Relaxed crystal structures

PbNbS2 (P-6m2), relaxed in r2SCAN:
{"group": "P-6m2", "cell": {"a": 3.371, "c": 8.495}, "sites": [["Pb", "1e", "2/3", "1/3", 0], ["Nb", "1d", "1/3", "2/3", 0.5], ["S", "2g", 0, 0, 0.3174]]}

PbNbS2 (P-6m2), relaxed in r2SCAN:
{"group": "P-6m2", "cell": {"a": 3.374, "c": 17.46}, "sites": [["Pb", "1a", 0, 0, 0], ["Pb", "1f", "2/3", "1/3", 0.5], ["Nb", "2h", "1/3", "2/3", 0.2557], ["S", "2g", 0, 0, 0.1678], ["S", "2g", 0, 0, 0.3448]]}

PbTaS2 (R-3m), relaxed in r2SCAN:
{"group": "R-3m", "cell": {"a": 3.374, "c": 27.149}, "sites": [["Pb", "3a", 0, 0, 0], ["Ta", "3b", 0, 0, 0.5], ["S", "6c", 0, 0, 0.1101]]}

PbNbSe2 (P63/mmc), relaxed in r2SCAN:
{"group": "P6_3/mmc", "cell": {"a": 3.485, "c": 18.781}, "sites": [["Pb", "2a", 0, 0, 0], ["Nb", "2c", "1/3", "2/3", 0.25], ["Se", "4e", 0, 0, 0.1623]]}

PbVS2 (P63/mmc), relaxed in r2SCAN:
{"group": "P6_3/mmc", "cell": {"a": 3.311, "c": 17.416}, "sites": [["Pb", "2a", 0, 0, 0], ["V", "2c", "1/3", "2/3", 0.25], ["S", "4e", 0, 0, 0.1681]]}

SnNbS2 (P-6m2), relaxed in PBEsol:
{"group": "P-6m2", "cell": {"a": 3.301, "c": 8.662}, "sites": [["Sn", "1a", 0, 0, 0], ["Nb", "1d", "1/3", "2/3", 0.5], ["S", "2g", 0, 0, 0.321]]}

PbNbS2 (P-6m2), relaxed in r2SCAN:
{"group": "P-6m2", "cell": {"a": 3.382, "c": 8.91}, "sites": [["Pb", "1a", 0, 0, 0], ["Nb", "1d", "1/3", "2/3", 0.5], ["S", "2g", 0, 0, 0.3277]]}

SnTaS2 (P63/mmc), relaxed in PBEsol:
{"group": "P6_3/mmc", "cell": {"a": 3.291, "c": 17.42}, "sites": [["Sn", "2a", 0, 0, 0], ["Ta", "2c", "1/3", "2/3", 0.25], ["S", "4e", 0, 0, 0.1608]]}
